Relaxed structures: Cmmm Ta5B6(010) on Fm-3m Ag(100)

4 cells of Ta5B6(010) on 5 of Ag(100), with [001] along [01-3]; the film is strained by +2.8% and −1.6% in the plane and +0.0% along its normal. The learned potential PET-MAD placed the film on the substrate, for up to three pairs of terminations. DFT then relaxed up to 6 Å on each side of the interface, with the rest of the substrate held and the rest of the film rigid, and the same atoms of each slab alone.

The interface (30 Ag, 48 B and 40 Ta atoms), relaxed in r2SCAN+rVV10:
118
Lattice="2.8869 5.7737 0 -5.7737 2.8869 0 0 0 48" pbc="T T F"
Ag -1.446 1.445 7.37
Ag -4.333 4.332 7.37
Ag -1.446 4.332 7.37
Ag 1.441 4.332 7.37
Ag -1.446 7.219 7.37
Ag -2.889 2.887 9.378
Ag -0.002 2.887 9.378
Ag -2.889 5.774 9.378
Ag -0.002 5.774 9.378
Ag 2.885 5.774 9.378
Ag -1.443 1.445 11.424
Ag -4.33 4.332 11.424
Ag -1.443 4.332 11.424
Ag 1.444 4.332 11.424
Ag -1.443 7.219 11.424
Ag -5.77 2.887 13.457
Ag -2.887 2.882 13.458
Ag -0.002 2.884 13.458
Ag -2.888 5.772 13.453
Ag 0 5.775 13.452
Ag -1.442 1.44 15.504
Ag -4.334 4.324 15.5
Ag -1.445 4.33 15.485
Ag 1.443 4.328 15.479
Ag -1.445 7.205 15.493
Ag 0.014 2.918 17.42
Ag -3.069 2.94 17.594
Ag -2.695 5.666 17.623
Ag 0.068 5.957 17.62
Ag -2.97 8.438 17.6
B -1.47 7.141 19.302
B -2.917 4.256 19.44
B 1.425 5.692 19.432
B -0.029 2.796 19.534
Ta -2.154 2.063 20.242
Ta -0.768 4.926 20.238
Ta -3.678 6.433 20.249
Ta -5.058 3.565 20.252
B -1.47 7.132 21.047
B -2.913 4.248 21.131
B 1.416 5.693 21.125
B -0.027 2.805 21.194
B -1.472 3.523 22.145
B -4.356 4.974 22.146
B -0.031 6.409 22.095
B -2.911 7.861 22.099
Ta -3.637 2.794 22.83
Ta -2.189 5.701 22.831
Ta -0.753 1.353 22.854
Ta 0.697 4.258 22.854
Ta -1.471 3.526 24.642
Ta -4.358 4.97 24.642
Ta -0.027 6.413 24.642
Ta -2.914 7.857 24.642
B -0.748 1.361 25.363
B -3.635 2.804 25.363
B 0.695 4.247 25.363
B -2.192 5.691 25.363
B -2.192 2.083 26.44
B -5.079 3.527 26.44
B -0.749 4.97 26.44
B -3.636 6.413 26.44
Ta -0.027 2.805 27.16
Ta -2.914 4.248 27.16
Ta 1.417 5.691 27.16
Ta -1.47 7.135 27.16
Ta -2.192 2.083 28.962
Ta -5.079 3.526 28.962
Ta -0.749 4.97 28.962
Ta -3.636 6.413 28.962
B -0.026 2.804 29.68
B -2.913 4.247 29.68
B 1.417 5.691 29.68
B -1.47 7.134 29.68
B -1.47 3.526 30.661
B -4.357 4.97 30.661
B -0.026 6.413 30.661
B -2.913 7.857 30.661
Ta -0.748 1.362 31.55
Ta -3.635 2.806 31.55
Ta 0.696 4.249 31.55
Ta -2.191 5.692 31.55
B -1.47 3.526 32.442
B -4.356 4.97 32.442
B -0.026 6.413 32.442
B -2.913 7.857 32.442
B -0.027 2.804 33.422
B -2.914 4.248 33.422
B 1.416 5.691 33.422
B -1.471 7.135 33.422
Ta -2.192 2.083 34.139
Ta -5.079 3.526 34.139
Ta -0.749 4.97 34.139
Ta -3.636 6.413 34.139
Ta -0.028 2.804 35.939
Ta -2.915 4.247 35.939
Ta 1.416 5.69 35.939
Ta -1.471 7.134 35.939
B -2.192 2.081 36.641
B -5.079 3.524 36.641
B -0.749 4.968 36.641
B -3.636 6.411 36.641
B -0.749 1.359 37.751
B -3.636 2.803 37.751
B 0.694 4.246 37.751
B -2.193 5.69 37.751
Ta -1.469 3.524 38.409
Ta -4.356 4.968 38.409
Ta -0.026 6.411 38.409
Ta -2.913 7.855 38.409
Ta -0.747 1.359 40.316
Ta -3.634 2.803 40.316
Ta 0.696 4.246 40.316
Ta -2.19 5.689 40.316
B -1.469 3.524 40.682
B -4.356 4.967 40.682
B -0.025 6.411 40.682
B -2.912 7.854 40.682

The strained slab of Cmmm Ta5B6(010) alone (48 B and 40 Ta atoms), relaxed in r2SCAN+rVV10:
88
Lattice="2.8869 5.7737 0 -5.7737 2.8869 0 0 0 34.56" pbc="T T F"
B -0.03 2.794 6.662
B -2.917 4.237 6.662
B 1.413 5.68 6.662
B -1.474 7.124 6.662
Ta -2.195 2.072 7.392
Ta -5.082 3.516 7.392
Ta -0.752 4.959 7.392
Ta -3.639 6.402 7.392
B -0.03 2.794 8.364
B -2.917 4.237 8.364
B 1.413 5.681 8.364
B -1.473 7.124 8.364
B -1.473 3.515 9.337
B -4.36 4.959 9.337
B -0.03 6.402 9.337
B -2.917 7.846 9.337
Ta -0.751 1.35 10.056
Ta -3.638 2.794 10.056
Ta 0.692 4.237 10.056
Ta -2.195 5.681 10.056
Ta -1.473 3.515 11.85
Ta -4.36 4.959 11.85
Ta -0.03 6.402 11.85
Ta -2.917 7.846 11.85
B -0.75 1.349 12.572
B -3.637 2.793 12.572
B 0.693 4.236 12.572
B -2.194 5.68 12.572
B -2.195 2.072 13.648
B -5.081 3.515 13.648
B -0.751 4.959 13.648
B -3.638 6.402 13.648
Ta -0.029 2.794 14.368
Ta -2.916 4.237 14.368
Ta 1.414 5.68 14.368
Ta -1.473 7.124 14.368
Ta -2.194 2.072 16.171
Ta -5.081 3.515 16.171
Ta -0.751 4.959 16.171
Ta -3.638 6.402 16.171
B -0.029 2.793 16.889
B -2.915 4.236 16.889
B 1.415 5.679 16.889
B -1.472 7.123 16.889
B -1.472 3.515 17.869
B -4.359 4.959 17.869
B -0.029 6.402 17.869
B -2.915 7.846 17.869
Ta -0.75 1.351 18.759
Ta -3.637 2.794 18.759
Ta 0.694 4.238 18.759
Ta -2.193 5.681 18.759
B -1.472 3.515 19.65
B -4.359 4.959 19.65
B -0.028 6.402 19.65
B -2.915 7.846 19.65
B -0.03 2.793 20.63
B -2.917 4.237 20.63
B 1.414 5.68 20.63
B -1.473 7.123 20.63
Ta -2.194 2.072 21.348
Ta -5.081 3.515 21.348
Ta -0.751 4.958 21.348
Ta -3.638 6.402 21.348
Ta -0.03 2.792 23.148
Ta -2.917 4.236 23.148
Ta 1.413 5.679 23.148
Ta -1.473 7.123 23.148
B -2.195 2.07 23.849
B -5.081 3.513 23.849
B -0.751 4.957 23.849
B -3.638 6.4 23.849
B -0.751 1.348 24.959
B -3.638 2.792 24.959
B 0.692 4.235 24.959
B -2.195 5.679 24.959
Ta -1.472 3.513 25.618
Ta -4.359 4.957 25.618
Ta -0.028 6.4 25.618
Ta -2.915 7.844 25.618
Ta -0.749 1.348 27.525
Ta -3.636 2.791 27.525
Ta 0.694 4.235 27.525
Ta -2.193 5.678 27.525
B -1.471 3.513 27.891
B -4.358 4.956 27.891
B -0.027 6.4 27.891
B -2.914 7.843 27.891

The interface (30 Ag, 48 B and 40 Ta atoms), relaxed in r2SCAN+rVV10:
118
Lattice="2.8869 5.7737 0 -5.7737 2.8869 0 0 0 48" pbc="T T F"
Ag -1.446 1.445 7.405
Ag -4.333 4.332 7.405
Ag -1.446 4.332 7.405
Ag 1.441 4.332 7.405
Ag -1.446 7.219 7.405
Ag -2.889 2.887 9.413
Ag -0.002 2.887 9.413
Ag -2.889 5.774 9.413
Ag -0.002 5.774 9.413
Ag 2.885 5.774 9.413
Ag -1.443 1.445 11.458
Ag -4.33 4.332 11.458
Ag -1.443 4.332 11.458
Ag 1.444 4.332 11.458
Ag -1.443 7.219 11.458
Ag -2.892 2.898 13.492
Ag 0 2.886 13.469
Ag -2.881 5.763 13.492
Ag 0.01 5.779 13.491
Ag 2.877 5.769 13.493
Ag -1.44 1.478 15.531
Ag -4.366 4.333 15.531
Ag -1.407 4.324 15.53
Ag 1.439 4.292 15.528
Ag -1.443 7.215 15.509
Ag 0.001 2.886 17.573
Ag -3.087 2.98 17.592
Ag -2.686 5.673 17.594
Ag 0.096 5.967 17.592
Ag -2.986 8.458 17.587
B -1.449 7.2 19.501
B -2.892 4.314 19.596
B 1.439 5.757 19.597
B -0.005 2.87 19.755
Ta -2.134 2.125 20.101
Ta -5.036 3.626 20.1
Ta -0.747 5 20.098
Ta -3.65 6.502 20.103
Ta -1.448 7.2 21.926
Ta -0.005 2.87 22.014
Ta -2.892 4.313 21.958
Ta 1.439 5.757 21.963
B -2.177 2.148 22.624
B -5.057 3.585 22.625
B -0.727 5.041 22.624
B -3.606 6.478 22.625
B -3.617 2.865 23.642
B -2.166 5.761 23.642
B -0.732 1.419 23.66
B 0.722 4.32 23.66
Ta -1.452 3.594 24.548
Ta -4.332 5.032 24.548
Ta -0.008 6.48 24.545
Ta -2.889 7.92 24.545
B -0.726 1.426 25.43
B -3.613 2.87 25.43
B 0.717 4.313 25.43
B -2.17 5.757 25.43
B -2.171 2.148 26.41
B -5.058 3.591 26.41
B -0.728 5.035 26.41
B -3.615 6.478 26.41
Ta -0.005 2.87 27.127
Ta -2.892 4.313 27.127
Ta 1.438 5.756 27.127
Ta -1.449 7.2 27.127
Ta -2.171 2.148 28.929
Ta -5.058 3.592 28.929
Ta -0.728 5.035 28.929
Ta -3.615 6.479 28.929
B -0.005 2.869 29.651
B -2.892 4.312 29.651
B 1.438 5.756 29.651
B -1.448 7.199 29.651
B -1.449 3.592 30.727
B -4.336 5.035 30.727
B -0.006 6.479 30.727
B -2.893 7.922 30.727
Ta -0.727 1.426 31.447
Ta -3.614 2.87 31.447
Ta 0.716 4.313 31.447
Ta -2.171 5.757 31.447
Ta -1.449 3.592 33.25
Ta -4.336 5.035 33.25
Ta -0.006 6.479 33.25
Ta -2.892 7.922 33.25
B -0.727 1.425 33.968
B -3.613 2.869 33.968
B 0.717 4.312 33.968
B -2.17 5.756 33.968
B -2.17 2.148 34.948
B -5.057 3.592 34.948
B -0.727 5.035 34.948
B -3.613 6.478 34.948
Ta -0.004 2.871 35.838
Ta -2.891 4.314 35.838
Ta 1.439 5.758 35.838
Ta -1.448 7.201 35.838
B -2.17 2.147 36.709
B -5.057 3.591 36.709
B -0.726 5.034 36.709
B -3.613 6.478 36.709
B -0.726 1.425 37.733
B -3.613 2.869 37.733
B 0.717 4.312 37.733
B -2.17 5.755 37.733
Ta -1.446 3.591 38.384
Ta -4.333 5.034 38.384
Ta -0.003 6.477 38.384
Ta -2.89 7.921 38.384
Ta -0.724 1.424 40.279
Ta -3.611 2.867 40.279
Ta 0.719 4.311 40.279
Ta -2.168 5.754 40.279
B -1.446 3.589 40.653
B -4.333 5.032 40.653
B -0.003 6.476 40.653
B -2.889 7.919 40.653

The strained slab of Cmmm Ta5B6(010) alone (48 B and 40 Ta atoms), relaxed in r2SCAN+rVV10:
88
Lattice="2.8869 5.7737 0 -5.7737 2.8869 0 0 0 34.56" pbc="T T F"
B -0.007 2.865 6.721
B -2.894 4.309 6.721
B 1.437 5.752 6.721
B -1.45 7.196 6.721
Ta -2.172 2.144 7.145
Ta -5.059 3.587 7.145
Ta -0.729 5.031 7.145
Ta -3.615 6.474 7.145
Ta -0.007 2.866 9.062
Ta -2.894 4.309 9.062
Ta 1.436 5.752 9.062
Ta -1.45 7.196 9.062
B -2.172 2.144 9.705
B -5.059 3.587 9.705
B -0.729 5.031 9.705
B -3.615 6.474 9.705
B -0.729 1.422 10.737
B -3.616 2.866 10.737
B 0.715 4.309 10.737
B -2.172 5.752 10.737
Ta -1.451 3.587 11.634
Ta -4.337 5.031 11.634
Ta -0.007 6.474 11.634
Ta -2.894 7.918 11.634
B -0.729 1.423 12.517
B -3.615 2.866 12.517
B 0.715 4.309 12.517
B -2.172 5.753 12.517
B -2.173 2.144 13.497
B -5.06 3.587 13.497
B -0.73 5.031 13.497
B -3.617 6.474 13.497
Ta -0.007 2.866 14.214
Ta -2.894 4.309 14.214
Ta 1.436 5.753 14.214
Ta -1.451 7.196 14.214
Ta -2.173 2.144 16.017
Ta -5.06 3.588 16.017
Ta -0.73 5.031 16.017
Ta -3.617 6.475 16.017
B -0.007 2.865 16.738
B -2.894 4.309 16.738
B 1.436 5.752 16.738
B -1.45 7.195 16.738
B -1.451 3.588 17.814
B -4.338 5.031 17.814
B -0.008 6.475 17.814
B -2.895 7.918 17.814
Ta -0.729 1.422 18.535
Ta -3.616 2.866 18.535
Ta 0.714 4.309 18.535
Ta -2.173 5.753 18.535
Ta -1.451 3.588 20.337
Ta -4.338 5.031 20.337
Ta -0.008 6.474 20.337
Ta -2.895 7.918 20.337
B -0.729 1.421 21.055
B -3.615 2.865 21.055
B 0.715 4.308 21.055
B -2.172 5.752 21.055
B -2.172 2.144 22.035
B -5.059 3.588 22.035
B -0.729 5.031 22.035
B -3.615 6.474 22.035
Ta -0.007 2.867 22.925
Ta -2.893 4.31 22.925
Ta 1.437 5.754 22.925
Ta -1.45 7.197 22.925
B -2.172 2.143 23.797
B -5.059 3.587 23.797
B -0.728 5.03 23.797
B -3.615 6.474 23.797
B -0.729 1.421 24.821
B -3.615 2.864 24.821
B 0.715 4.308 24.821
B -2.172 5.751 24.821
Ta -1.449 3.587 25.472
Ta -4.335 5.03 25.472
Ta -0.005 6.473 25.472
Ta -2.892 7.917 25.472
Ta -0.727 1.42 27.366
Ta -3.613 2.863 27.366
Ta 0.717 4.307 27.366
Ta -2.17 5.75 27.366
B -1.448 3.585 27.74
B -4.335 5.028 27.74
B -0.005 6.472 27.74
B -2.892 7.915 27.74

The interface (30 Ag, 48 B and 40 Ta atoms), relaxed in r2SCAN+rVV10:
118
Lattice="2.8869 5.7737 0 -5.7737 2.8869 0 0 0 48" pbc="T T F"
Ag -1.446 1.445 7.253
Ag -4.333 4.332 7.253
Ag -1.446 4.332 7.253
Ag 1.441 4.332 7.253
Ag -1.446 7.219 7.253
Ag -2.889 2.887 9.261
Ag -0.002 2.887 9.261
Ag -2.889 5.774 9.261
Ag -0.002 5.774 9.261
Ag 2.885 5.774 9.261
Ag -1.443 1.445 11.306
Ag -4.33 4.332 11.306
Ag -1.443 4.332 11.306
Ag 1.444 4.332 11.306
Ag -1.443 7.219 11.306
Ag -0.008 0.013 13.34
Ag -2.89 2.889 13.318
Ag 0.003 2.878 13.339
Ag -2.878 5.78 13.341
Ag -0.013 5.772 13.34
Ag -1.485 1.452 15.377
Ag -4.3 4.329 15.382
Ag -1.452 4.294 15.378
Ag 1.438 4.332 15.357
Ag -1.446 7.257 15.381
Ag 0.193 2.795 17.446
Ag -2.891 2.888 17.425
Ag -0.109 5.58 17.44
Ag 2.672 5.875 17.441
Ag -2.799 5.972 17.439
B -0.024 1.448 19.446
B 1.418 4.336 19.35
B -1.467 5.779 19.448
B -2.912 2.892 19.605
Ta -0.78 3.635 19.954
Ta -3.652 5.023 19.953
Ta 0.716 6.535 19.955
Ta -2.156 7.923 19.956
Ta -0.025 1.449 21.807
Ta 1.418 4.335 21.776
Ta -1.468 5.779 21.814
Ta -2.912 2.892 21.864
B -0.739 3.613 22.469
B -3.636 5.064 22.468
B 0.699 6.494 22.469
B -2.199 7.945 22.469
B 0.698 2.896 23.595
B -2.186 4.342 23.621
B 2.137 5.776 23.595
B -0.752 7.216 23.621
Ta -1.466 2.168 24.317
Ta -4.359 3.616 24.317
Ta -0.023 5.055 24.313
Ta -2.915 6.503 24.313
Ta 0.696 2.893 26.118
Ta -2.191 4.336 26.118
Ta 2.14 5.779 26.118
Ta -0.747 7.223 26.118
B -1.468 2.17 26.836
B -4.355 3.613 26.836
B -0.025 5.057 26.836
B -2.912 6.5 26.836
B -0.025 1.449 27.817
B -2.912 2.892 27.817
B 1.418 4.336 27.817
B -1.468 5.779 27.817
Ta -0.746 3.615 28.707
Ta -3.633 5.059 28.707
Ta 0.697 6.502 28.707
Ta -2.19 7.945 28.707
B -0.025 1.449 29.598
B -2.912 2.892 29.598
B 1.419 4.336 29.598
B -1.468 5.779 29.598
B -1.47 2.17 30.578
B -4.356 3.614 30.578
B -0.026 5.057 30.578
B -2.913 6.501 30.578
Ta 0.696 2.892 31.295
Ta -2.191 4.336 31.295
Ta 2.14 5.779 31.295
Ta -0.747 7.223 31.295
Ta -1.469 2.171 33.097
Ta -4.356 3.614 33.097
Ta -0.026 5.058 33.097
Ta -2.913 6.501 33.097
B 0.697 2.892 33.819
B -2.19 4.335 33.819
B 2.14 5.779 33.819
B -0.747 7.222 33.819
B -0.747 3.614 34.895
B -3.634 5.058 34.895
B 0.696 6.501 34.895
B -2.191 7.945 34.895
Ta -0.025 1.449 35.615
Ta -2.912 2.892 35.615
Ta 1.418 4.336 35.615
Ta -1.469 5.779 35.615
Ta -0.748 3.613 37.418
Ta -3.635 5.056 37.418
Ta 0.696 6.5 37.418
Ta -2.191 7.943 37.418
B -0.027 1.448 38.137
B -2.914 2.892 38.137
B 1.416 4.335 38.137
B -1.471 5.779 38.137
B -1.471 2.169 39.097
B -4.358 3.613 39.097
B -0.028 5.056 39.097
B -2.915 6.499 39.097
Ta 0.694 2.891 40.062
Ta -2.193 4.334 40.062
Ta 2.137 5.778 40.062
Ta -0.75 7.221 40.062
B -1.47 2.173 40.797
B -4.357 3.616 40.797
B -0.026 5.059 40.797
B -2.913 6.503 40.797

The strained slab of Cmmm Ta5B6(010) alone (48 B and 40 Ta atoms), relaxed in r2SCAN+rVV10:
88
Lattice="2.8869 5.7737 0 -5.7737 2.8869 0 0 0 34.56" pbc="T T F"
B -0.033 1.45 6.586
B -2.92 2.894 6.586
B 1.411 4.337 6.586
B -1.476 5.781 6.586
Ta -0.755 3.616 7.012
Ta -3.641 5.059 7.012
Ta 0.689 6.503 7.012
Ta -2.198 7.946 7.012
Ta -0.033 1.45 8.925
Ta -2.92 2.894 8.925
Ta 1.411 4.337 8.925
Ta -1.476 5.781 8.925
B -0.755 3.616 9.553
B -3.642 5.059 9.553
B 0.689 6.503 9.553
B -2.198 7.946 9.553
B 0.689 2.894 10.706
B -2.198 4.337 10.706
B 2.132 5.781 10.706
B -0.754 7.224 10.706
Ta -1.476 2.172 11.405
Ta -4.363 3.616 11.405
Ta -0.033 5.059 11.405
Ta -2.92 6.503 11.405
Ta 0.689 2.894 13.213
Ta -2.198 4.338 13.213
Ta 2.132 5.781 13.213
Ta -0.755 7.224 13.213
B -1.476 2.171 13.931
B -4.362 3.615 13.931
B -0.032 5.058 13.931
B -2.919 6.502 13.931
B -0.032 1.451 14.911
B -2.919 2.894 14.911
B 1.411 4.338 14.911
B -1.476 5.781 14.911
Ta -0.753 3.617 15.801
Ta -3.64 5.06 15.801
Ta 0.69 6.504 15.801
Ta -2.197 7.947 15.801
B -0.032 1.451 16.692
B -2.919 2.894 16.692
B 1.411 4.338 16.692
B -1.476 5.781 16.692
B -1.477 2.172 17.672
B -4.364 3.615 17.672
B -0.033 5.059 17.672
B -2.92 6.502 17.672
Ta 0.689 2.894 18.39
Ta -2.198 4.337 18.39
Ta 2.132 5.781 18.39
Ta -0.754 7.224 18.39
Ta -1.477 2.172 20.192
Ta -4.364 3.616 20.192
Ta -0.033 5.059 20.192
Ta -2.92 6.503 20.192
B 0.689 2.893 20.913
B -2.197 4.337 20.913
B 2.133 5.78 20.913
B -0.754 7.224 20.913
B -0.755 3.616 21.989
B -3.642 5.059 21.989
B 0.689 6.503 21.989
B -2.198 7.946 21.989
Ta -0.033 1.451 22.71
Ta -2.92 2.894 22.71
Ta 1.411 4.337 22.71
Ta -1.476 5.781 22.71
Ta -0.755 3.615 24.512
Ta -3.642 5.058 24.512
Ta 0.688 6.502 24.512
Ta -2.198 7.945 24.512
B -0.035 1.45 25.232
B -2.921 2.893 25.232
B 1.409 4.337 25.232
B -1.478 5.78 25.232
B -1.479 2.171 26.191
B -4.365 3.614 26.191
B -0.035 5.058 26.191
B -2.922 6.501 26.191
Ta 0.686 2.892 27.157
Ta -2.2 4.336 27.157
Ta 2.13 5.779 27.157
Ta -0.757 7.223 27.157
B -1.477 2.174 27.891
B -4.364 3.618 27.891
B -0.034 5.061 27.891
B -2.921 6.505 27.891
